Relaxed surfaces of NiZn3Ti2O9 (P3c1)

Miller indices refer to the conventional cell with roughly a = 5.0 Å, c = 13.6 Å. A slab's termination, or an adsorbate's site, needn't be the most stable one. Unless it was free, the lattice is the bulk crystal's, which may come from another functional.

A (11-20) slab (10 Ni, 90 O, 20 Ti and 30 Zn atoms), relaxed in r2SCAN:
150
Lattice="8.7284 0 0 0 13.4214 0 0 0 26.8126" pbc="T T F"
O 5.788 9.754 7.164
O 2.428 9.673 7.514
O 8.559 10.962 7.52
O 8.696 0.92 7.649
O 3.569 1.336 7.591
O 5.732 5.47 7.584
O 0.566 5.824 7.565
O 6.093 0.753 7.787
O 3.222 4.893 7.813
Zn 1.409 7.781 8.031
O 8.257 8.084 8.009
Ti 7.292 9.633 8.017
Zn 7.373 6.296 8.131
Zn 7.521 12.668 8.143
Zn 4.21 3.166 8.212
Zn 4.267 9.174 8.175
Zn 1.78 0.932 8.35
Ni 4.539 0.069 8.396
Ni 4.432 6.247 8.437
Ti 1.599 10.992 8.391
Ti 1.466 4.638 8.506
Ti 7.498 1.953 8.564
O 2.83 12.416 8.657
O 8.716 3.366 8.827
O 5.545 7.605 8.871
O 2.981 7.495 9.107
O 5.652 12.122 9.107
O 5.918 3.136 9.261
O 2.547 3.014 9.378
O 0.144 12.216 9.519
O 1.505 9.893 9.93
O 6.975 9.889 9.856
O 4.257 0.786 10.027
O 4.481 5.431 10.01
O 7.531 1.028 10.136
O 4.262 9.872 10.144
O 1.238 5.406 10.19
O 7.348 5.537 10.2
O 1.469 0.85 10.348
Ti 5.887 4.395 10.725
Zn 5.825 8.042 10.748
Ti 5.737 11.232 10.687
Zn 8.723 3.646 10.837
Zn 8.587 10.525 10.84
Zn 2.906 12.774 10.804
Zn 2.918 6.099 10.944
Ti 2.869 8.915 10.867
Zn 5.795 1.451 11.025
Ti 2.843 2.25 10.974
Ni 8.705 6.518 11.027
Ni 0.005 13.304 10.961
O 4.42 3.135 11.519
O 1.408 7.58 11.508
O 7.283 12.133 11.469
O 7.493 7.676 11.701
O 7.056 3.178 11.805
O 4.152 7.587 11.78
O 1.238 12.183 11.802
O 1.553 3.166 11.935
O 4.481 12.107 11.861
O 5.984 9.811 12.313
O 0.025 5.381 12.433
O 3.134 0.873 12.472
O 5.563 5.36 12.524
O 2.732 9.889 12.457
O 8.485 0.877 12.583
O 0 9.971 12.733
O 2.953 5.428 12.808
O 5.831 0.837 12.866
Ti 7.286 8.935 13.31
Ti 1.509 11.104 13.328
Zn 7.175 12.703 13.346
Zn 1.469 1.084 13.388
Zn 4.467 3.732 13.418
Ni 4.361 6.568 13.381
Zn 1.469 7.794 13.424
Zn 4.467 10.443 13.395
Ni 4.361 13.279 13.432
Ti 7.286 2.224 13.503
Ti 1.509 4.394 13.484
Zn 7.175 5.993 13.467
O 5.831 7.548 13.946
O 2.953 12.139 14.004
O 0 3.261 14.08
O 8.485 7.588 14.229
O 3.134 7.584 14.341
O 5.563 12.071 14.288
O 2.732 3.178 14.356
O 0.025 12.092 14.38
O 5.984 3.101 14.5
O 1.553 9.876 14.878
O 4.152 0.876 15.032
O 4.481 5.396 14.951
O 1.238 5.472 15.01
O 7.056 9.888 15.007
O 7.493 0.965 15.112
O 1.408 0.869 15.305
O 7.283 5.422 15.343
O 4.42 9.846 15.294
Zn 5.795 8.161 15.788
Ti 2.843 8.961 15.839
Ni 8.705 13.229 15.786
Ti 2.869 2.204 15.946
Ni 0.005 6.594 15.852
Zn 2.918 12.81 15.868
Zn 8.587 3.815 15.973
Zn 2.906 6.063 16.008
Zn 8.723 10.357 15.975
Zn 5.825 1.332 16.065
Ti 5.737 4.521 16.126
Ti 5.887 11.106 16.088
O 1.469 7.561 16.464
O 1.238 12.117 16.623
O 7.348 12.248 16.613
O 4.262 3.161 16.669
O 7.531 7.739 16.676
O 4.257 7.497 16.786
O 4.481 12.142 16.802
O 1.505 3.182 16.883
O 6.975 3.178 16.957
O 0.144 5.505 17.294
O 2.547 9.724 17.435
O 5.918 9.847 17.551
O 2.981 0.784 17.705
O 5.652 5.412 17.706
O 5.545 0.894 17.942
O 8.716 10.077 17.986
O 2.83 5.705 18.155
Ti 7.498 8.664 18.248
Ti 1.466 11.349 18.307
Ti 1.599 4.281 18.422
Ni 4.539 6.779 18.416
Ni 4.432 12.958 18.376
Zn 1.78 7.642 18.463
Zn 4.267 2.463 18.638
Zn 4.21 9.877 18.6
Zn 7.521 5.957 18.67
Zn 7.373 13.007 18.682
Zn 1.409 1.07 18.782
O 8.257 1.373 18.804
Ti 7.292 2.923 18.795
O 6.093 7.464 19.025
O 3.222 11.603 18.999
O 8.696 7.631 19.164
O 3.569 8.046 19.222
O 5.732 12.181 19.229
O 0.566 12.535 19.248
O 2.428 2.962 19.298
O 8.559 4.251 19.292
O 5.788 3.043 19.649

A (11-20) slab (10 Ni, 90 O, 20 Ti and 30 Zn atoms), relaxed in r2SCAN with the first 48 atoms held:
150
Lattice="8.7284 0 0 0 13.4214 0 0 0 28.0618" pbc="T T F"
O 0.041 3.16 12.13
O 5.82 7.575 12.127
O 2.99 12.128 12.136
O 2.698 3.16 12.426
O 5.592 12.128 12.389
O 5.989 3.16 12.497
O 3.103 7.575 12.464
O 8.534 7.575 12.462
O 0.146 12.128 12.528
O 4.511 5.417 13.014
O 1.625 9.871 13.045
O 4.17 0.865 13.08
O 7.467 0.865 13.078
O 7.062 9.871 13.116
O 1.228 5.417 13.153
O 1.456 0.865 13.415
O 7.354 5.417 13.406
O 4.406 9.871 13.412
Zn 5.819 1.319 14.031
Ti 2.909 2.229 14.031
Zn 0 3.694 14.031
Ti 5.819 4.49 14.031
Zn 2.909 6.07 14.031
Ni 0 6.591 14.031
Zn 5.819 8.03 14.031
Ti 2.909 8.94 14.031
Zn 0 10.404 14.031
Ti 5.819 11.201 14.031
Zn 2.909 12.781 14.031
Ni 0 13.301 14.031
O 1.456 7.575 14.647
O 4.406 3.16 14.65
O 7.354 12.128 14.656
O 7.062 3.16 14.945
O 1.228 12.128 14.909
O 1.625 3.16 15.017
O 4.17 7.575 14.982
O 7.467 7.575 14.984
O 4.511 12.128 15.048
O 0.146 5.417 15.534
O 3.103 0.865 15.598
O 8.534 0.865 15.6
O 2.698 9.871 15.636
O 5.989 9.871 15.565
O 5.592 5.417 15.672
O 5.82 0.865 15.935
O 2.99 5.417 15.926
O 0.041 9.871 15.931
O 2.381 3.898 7.739
O 4.038 1.176 8.012
O 1.957 9.919 7.968
O 4.942 5.902 8.138
O 7.338 10.238 8.104
O 4.742 9.576 8.348
O 1.414 0.912 8.427
O 7.607 5.152 8.374
O 2.05 7.161 8.429
Ti 2.74 2.43 8.64
Zn 3.09 5.444 8.73
Zn 0.329 10.247 8.835
Zn 5.626 7.749 8.876
Ti 3.072 9.03 8.95
Ti 6.054 10.953 9.032
Zn 3.009 13.088 9.006
Ti 5.865 4.685 9.073
Ni 8.595 6.551 9.059
Zn 5.437 1.552 9.219
Zn 8.715 3.7 9.152
Ni 0.096 13.375 9.181
O 4.43 3.398 9.457
O 1.203 7.681 9.484
O 7.26 12.459 9.497
O 7.005 2.902 9.716
O 1.246 12.017 9.727
O 7.299 7.644 9.813
O 4.5 12.151 9.912
O 1.581 3.113 10.07
O 4.124 7.673 10.085
O 3.167 0.934 10.62
O 0.181 5.385 10.556
O 2.71 9.885 10.607
O 6.09 10.006 10.617
O 8.581 0.895 10.691
O 5.684 5.455 10.703
O 3.018 5.419 10.804
O 0.1 9.788 10.855
O 5.791 0.887 10.97
Zn 1.544 1.456 11.514
Ti 7.3 2.196 11.544
Zn 4.367 3.627 11.458
Ti 1.524 4.513 11.518
Ni 4.359 6.607 11.52
Ti 7.299 8.909 11.523
Zn 4.371 10.49 11.497
Ti 1.469 11.224 11.485
Zn 7.241 12.755 11.476
Ni 4.361 13.297 11.506
Zn 7.334 6.093 11.562
Zn 1.503 8.21 11.559
Zn 1.503 1.499 16.503
Ti 7.299 2.198 16.538
Zn 1.544 8.166 16.547
Ti 7.3 8.906 16.518
Ti 1.524 11.224 16.544
Zn 7.334 12.804 16.5
Ni 4.359 13.318 16.542
Zn 4.371 3.779 16.565
Ti 1.469 4.514 16.577
Zn 7.241 6.044 16.586
Ni 4.361 6.586 16.556
Zn 4.367 10.337 16.604
O 5.791 7.598 17.092
O 0.1 3.077 17.207
O 3.018 12.13 17.258
O 6.09 3.296 17.445
O 3.167 7.645 17.441
O 8.581 7.606 17.371
O 5.684 12.166 17.359
O 2.71 3.174 17.455
O 0.181 12.096 17.506
O 4.124 0.962 17.977
O 1.581 9.824 17.991
O 7.299 0.933 18.248
O 4.5 5.44 18.15
O 1.246 5.307 18.335
O 7.005 9.613 18.346
O 1.203 0.971 18.578
O 7.26 5.748 18.565
O 4.43 10.109 18.604
Zn 5.437 8.262 18.843
Ni 0.096 6.665 18.881
Zn 8.715 10.411 18.91
Ti 6.054 4.242 19.03
Ti 5.865 11.395 18.989
Ni 8.595 13.262 19.003
Ti 3.072 2.32 19.111
Zn 3.009 6.378 19.056
Zn 5.626 1.038 19.185
Zn 0.329 3.536 19.227
Zn 3.09 12.154 19.332
Ti 2.74 9.14 19.421
O 2.05 0.451 19.632
O 1.414 7.623 19.635
O 4.742 2.865 19.714
O 7.607 11.863 19.688
O 4.942 12.613 19.924
O 7.338 3.527 19.957
O 4.038 7.887 20.05
O 1.957 3.208 20.094
O 2.381 10.609 20.323

A (10-14) slab (8 Ni, 72 O, 16 Ti and 24 Zn atoms), relaxed in r2SCAN with the first 54 atoms held:
120
Lattice="5.0394 0 0 0 22.0199 0 0 0 25.4309" pbc="T T F"
O 3.144 2.842 11.028
O 1.904 6.402 11.014
O 3.139 10.14 11.036
O 1.895 13.852 11.028
O 3.136 17.412 11.014
O 1.9 21.15 11.036
Ni 2.52 4.648 11.121
Ni 2.52 15.658 11.121
Ti 2.52 1.061 11.229
Ti 2.52 8.386 11.209
Ti 2.52 12.071 11.229
Ti 2.52 19.396 11.209
Zn 0 6.678 11.375
Zn 0 17.688 11.375
Zn 0 10.432 11.484
Zn 0 21.442 11.484
Zn 0 3.177 11.594
Zn 0 14.187 11.594
O 4.089 5.094 12.02
O 0.951 16.103 12.02
O 0.878 1.446 12.101
O 0.914 8.786 12.077
O 4.161 12.456 12.101
O 4.125 19.796 12.077
O 1.567 4.248 12.67
O 3.506 7.935 12.731
O 3.473 15.258 12.67
O 1.534 18.945 12.731
O 3.537 0.588 12.761
O 1.503 11.598 12.761
O 4.423 2.942 13.674
O 0.619 6.68 13.696
O 4.415 10.392 13.688
O 0.616 13.952 13.674
O 4.42 17.69 13.696
O 0.625 21.402 13.688
Ni 0 1.188 13.781
Ni 0 12.198 13.781
Ti 0 4.926 13.869
Ti 0 8.611 13.889
Ti 0 15.936 13.869
Ti 0 19.621 13.889
Zn 2.52 3.218 14.035
Zn 2.52 14.228 14.035
Zn 2.52 6.972 14.144
Zn 2.52 17.982 14.144
Zn 2.52 10.727 14.254
Zn 2.52 21.737 14.254
O 1.569 1.634 14.68
O 3.434 5.326 14.737
O 3.47 12.644 14.68
O 1.605 16.336 14.737
O 1.642 8.996 14.761
O 3.398 20.006 14.761
O 1.418 3.976 7.41
O 1.428 11.235 7.433
O 1.682 19.724 7.832
O 4.582 21.383 7.789
O 4.065 16.729 7.966
O 4.385 2.564 8.18
O 0.425 13.69 8.154
O 0.574 6.409 8.317
O 4.42 9.826 8.391
Ti 0.197 4.499 8.523
Ti 0.13 11.694 8.491
Zn 2.724 21.176 8.516
Ti 0.006 0.925 8.623
Zn 2.562 3.01 8.636
Zn 2.567 10.27 8.634
Ni 0.037 8.152 8.664
Ti 5.019 15.471 8.703
Ni 0.22 19.779 8.744
Zn 2.648 17.793 8.84
O 1.817 1.032 9.027
Zn 2.425 6.525 9.008
Zn 2.249 13.8 8.952
O 1.735 8.558 9.195
O 3.369 4.859 9.332
O 3.325 12.239 9.3
O 1.682 15.915 9.35
O 3.63 19.606 9.483
O 3.987 7.605 9.978
O 1.026 18.627 9.952
O 1.008 4.038 10.118
O 0.938 11.448 10.117
O 3.988 15.003 10.128
O 4.163 0.523 10.155
O 4.084 0.739 15.287
O 1.031 4.427 15.297
O 0.982 11.73 15.307
O 4.022 15.4 15.316
O 4.024 8.274 15.439
O 1.031 19.174 15.416
O 1.844 7.045 16.288
O 3.192 17.988 16.335
Ni 2.381 8.801 16.368
Ti 2.743 12.567 16.431
Ni 2.64 19.785 16.356
O 1.894 21.446 16.433
O 3.024 10.549 16.549
O 3.369 3.269 16.559
O 1.783 14.129 16.595
Ti 2.679 1.475 16.68
Ti 2.651 5.15 16.687
Zn 4.997 10.757 16.669
Ti 2.513 16.171 16.687
Zn 5.027 18.284 16.907
Zn 0.207 3.507 16.999
Zn 0.048 7.325 16.959
Zn 0.052 21.956 16.985
Zn 5.007 14.717 17.098
O 1.005 1.744 17.342
O 0.9 9.178 17.314
O 4.245 12.744 17.325
O 4.143 20.123 17.261
O 0.953 16.742 17.418
O 3.991 5.958 17.539
O 1.407 4.707 17.867
O 3.65 0.78 17.962
O 3.579 15.642 17.965

A (0001) slab (2 Ni, 18 O, 4 Ti and 6 Zn atoms), relaxed in r2SCAN with the first 10 atoms held:
30
Lattice="5.0394 0 0 -2.5197 4.3642 0 0 0 27.6007" pbc="T T F"
Ti 2.52 1.455 11.96
O 3.537 0.146 12.887
O 0.878 1.228 12.887
O 3.144 2.99 12.887
Zn 0 2.909 13.54
Ni 0 0 14.061
O -0.616 1.456 15.045
O 1.567 3.103 15.045
O -0.951 4.17 15.045
Zn 2.52 1.455 15.5
Ni 0 0 7.863
O 0.689 1.533 8.248
O -1.536 3.001 8.248
O 0.847 4.194 8.248
Zn 2.52 1.455 8.992
Ti 0 2.909 9.632
O 1.871 0.047 10.562
O 4.063 1.596 10.562
O 1.625 2.721 10.562
Zn 0 0 11.275
Ti 0 2.909 16.509
O 3.205 0.026 17.357
O 0.94 1.576 17.357
O 3.414 2.763 17.357
Zn 0 0 18.369
Ti 2.52 1.455 18.733
O 1.607 0.139 19.629
O 4.115 1.322 19.629
O 1.837 2.903 19.629
Zn 0 2.909 19.846

A (01-12) slab (6 Ni, 54 O, 12 Ti and 18 Zn atoms), relaxed in r2SCAN with the first 30 atoms held:
90
Lattice="5.0394 0 0 0 16.01 0 0 0 24.3097" pbc="T T F"
O 1.569 0.831 11.026
O 0.914 3.558 11.009
O 1.642 6.251 11.01
O 0.951 8.836 11.026
O 1.605 11.563 11.009
O 0.878 14.256 11.01
Ti 2.52 2.662 11.339
Ti 0 5.351 11.326
Ti 0 10.667 11.339
Ti 2.52 13.356 11.326
Ni 2.52 7.904 11.4
Ni 0 15.909 11.4
O 4.086 1.413 11.921
O 3.506 4.143 11.908
O 4.022 6.841 11.917
O 3.473 9.418 11.921
O 4.053 12.148 11.908
O 3.537 14.846 11.917
Zn 2.52 0.256 12.903
Zn 0 8.261 12.903
Zn 2.52 5.476 12.979
Zn 0 13.481 12.979
Zn 0 2.692 13.054
Zn 2.52 10.697 13.054
O 0.619 5.006 13.236
O 1.895 7.67 13.192
O 1.9 13.011 13.236
O 0.625 15.675 13.192
O 1.904 2.31 13.301
O 0.616 10.315 13.301
O 3.635 1.313 7.172
O 3.924 9.318 7.172
O 4.009 4.004 7.309
O 3.55 12.009 7.309
O 3.544 6.564 7.371
O 4.015 14.569 7.371
Ti 2.733 2.802 7.778
Ni 4.952 5.481 7.81
Ti 4.826 10.807 7.778
Ni 2.607 13.486 7.81
Ti 4.872 0.106 7.854
Ti 2.687 8.111 7.854
O 1.145 1.616 8.182
O 1.376 4.344 8.181
O 1.007 6.965 8.18
O 1.375 9.621 8.182
O 1.143 12.349 8.181
O 1.513 14.97 8.18
Zn 0.181 2.995 9.242
Zn 2.404 5.683 9.205
Zn 2.338 11 9.242
Zn 0.115 13.688 9.205
Zn 2.368 0.225 9.379
Zn 0.152 8.23 9.379
O 4.331 0.018 9.615
O 3.264 2.669 9.553
O 4.324 5.331 9.556
O 3.228 8.023 9.615
O 4.295 10.674 9.553
O 3.235 13.336 9.556
O 3.451 0.686 14.621
O 4.088 3.256 14.613
O 3.415 5.967 14.618
O 4.108 8.691 14.621
O 3.471 11.261 14.613
O 4.144 13.972 14.618
Ni 2.573 2.312 15.1
Ti 5.01 5.094 15.057
Ti 2.521 7.749 15.135
Ni 4.986 10.317 15.1
Ti 2.549 13.099 15.057
Ti 5.038 15.754 15.135
O 0.91 6.627 15.623
O 1.609 14.632 15.623
O 1.054 1.269 15.734
O 1.616 3.818 15.732
O 1.465 9.274 15.734
O 0.904 11.823 15.732
Zn 4.994 2.749 16.5
Zn 2.565 10.754 16.5
Zn 2.664 0.077 16.557
Zn 2.677 5.267 16.551
Zn 4.895 8.082 16.557
Zn 4.882 13.272 16.551
O 3.231 1.976 16.801
O 4.484 4.62 16.834
O 3.138 7.24 16.821
O 4.328 9.981 16.801
O 3.075 12.625 16.834
O 4.421 15.245 16.821

A (11-21) slab (10 Ni, 90 O, 20 Ti and 30 Zn atoms), relaxed in r2SCAN with the first 56 atoms held:
150
Lattice="8.7284 0 0 4.3642 13.6559 0 0 0 27.8428" pbc="T T F"
O 12.898 13.286 11.528
Zn 8.728 9.296 11.746
O 10.184 6.402 11.83
Ti 5.819 10.079 11.893
O 10.184 13.225 11.857
O 4.17 6.34 12.158
O 7.467 6.34 12.161
Zn 11.638 11.631 12.185
O 8.875 4.117 12.303
Ni 8.728 12.143 12.281
O 5.592 4.091 12.439
Zn 5.819 13.558 12.546
Ti 7.274 0.796 12.714
O 2.99 4.044 12.688
O 7.354 10.874 12.678
O 9.957 10.828 12.927
Zn 4.364 2.236 12.984
Ti 1.455 3.019 13.131
O 4.511 10.802 13.064
O 5.989 8.489 13.155
O 11.426 8.476 13.225
Zn 7.274 4.571 13.423
O 8.77 1.597 13.495
Ni 4.364 5.083 13.519
O 8.77 8.421 13.516
O 2.698 1.543 13.785
Zn 10.183 6.497 13.784
O 5.989 1.53 13.855
Ti 7.274 7.391 13.952
O 8.534 12.822 14.004
O 11.831 12.822 14.002
Zn 4.364 8.831 14.223
O 5.82 5.937 14.306
O 5.82 12.76 14.333
Ti 10.183 9.614 14.37
O 3.103 5.875 14.637
O 8.534 5.875 14.635
Zn 7.274 11.167 14.661
O 4.511 3.652 14.779
Ni 4.364 11.678 14.757
O 1.228 3.626 14.916
Zn 10.183 13.093 15.023
Ti 2.909 0.331 15.19
O 7.354 3.58 15.165
O 11.718 10.409 15.154
O 5.592 10.363 15.404
Zn 8.728 1.771 15.461
O 8.875 10.337 15.54
Ti 5.819 2.554 15.608
O 10.354 8.024 15.632
O 7.062 8.011 15.702
Zn 2.909 4.106 15.899
O 4.406 1.132 15.971
Ni 8.728 4.618 15.995
O 4.406 7.956 15.992
O 7.062 1.078 16.261
O 8.741 4.704 7.328
O 5.38 5.048 7.531
O 2.697 5.352 7.758
Zn 4.449 3.394 7.926
O 6.166 9.258 8.001
Ti 1.353 4.052 8.174
Zn 7.199 5.532 8.263
O 11.52 8.962 8.265
O 8.928 10.038 8.446
O 2.839 2.581 8.534
Zn 10.382 7.062 8.462
O 8.469 7.153 8.631
O 8.92 2.43 8.711
O 5.988 2.553 8.738
Ni 4.274 5.893 8.669
Ti 7.605 8.817 8.864
Zn 4.615 8.719 8.953
O 11.765 13.467 8.956
O 4.114 0.097 9.134
Ti 7.417 1.607 9.141
O 5.644 6.888 9.276
Ti 10.543 10.022 9.323
O 5.806 13.509 9.351
O 3.088 6.809 9.771
Zn 7.264 12.186 9.833
O 4.384 4.557 9.858
O 9.905 4.685 9.939
Ni 4.39 12.531 9.867
Zn 10.054 12.942 9.901
Ti 3.035 1.309 9.951
O 11.644 11.347 10.131
O 7.261 4.666 10.166
O 5.59 11.252 10.428
Zn 9.028 2.946 10.637
O 8.881 11.358 10.598
Ti 5.79 3.527 10.677
O 10.285 8.832 10.681
O 7.119 8.938 10.688
O 7.198 1.999 11.044
O 4.405 2.204 10.958
Zn 2.834 5.047 11.009
O 4.423 8.848 10.99
Ni 8.686 5.577 11.063
Zn 5.875 7.021 11.236
O 1.744 1.966 11.384
Ti 2.97 7.787 11.52
O 7.477 13.326 11.596
Zn 5.785 6.281 16.234
O 1.678 1.229 16.276
Ti 2.836 6.991 16.533
O 4.138 12.424 16.465
O 7.41 12.413 16.546
Zn 8.717 8.418 16.703
O 10.192 5.505 16.766
O 10.111 12.299 16.812
Ti 5.798 9.127 16.908
O 4.219 5.393 16.991
O 7.459 5.467 16.976
Zn 11.604 10.868 17.079
Ni 8.679 11.211 17.204
O 8.846 3.226 17.26
O 5.512 3.044 17.483
O 7.303 9.918 17.63
O 9.941 9.988 17.829
Ti 11.989 13.609 17.757
O 4.367 9.865 17.9
Zn 4.656 1.172 17.964
Ti 1.636 1.973 17.953
O 2.82 3.501 17.992
O 5.984 7.457 18.094
O 2.668 7.605 18.23
Zn 7.296 3.566 18.347
Zn 6.637 12.691 18.412
Ni 4.469 4.395 18.46
O 8.765 7.545 18.469
O 8.921 0.955 18.551
O 2.893 0.886 18.69
Ti 7.523 6.237 18.664
O 6.189 0.5 18.839
Zn 1.736 5.191 18.759
O 8.424 11.851 18.91
O 11.977 11.959 19.02
O 6.031 4.888 19.185
Zn 4.378 7.423 19.292
Ti 10.032 8.897 19.325
O 8.657 5.018 19.418
Zn 10.156 12.289 19.369
O 3.563 5.518 19.509
Ni 4.284 10.457 19.573
O 5.786 11.45 19.584
Zn 7.1 10.015 19.737
O 5.259 9.046 20.134
O 11.509 9.603 20.12
O 8.727 9.37 20.402
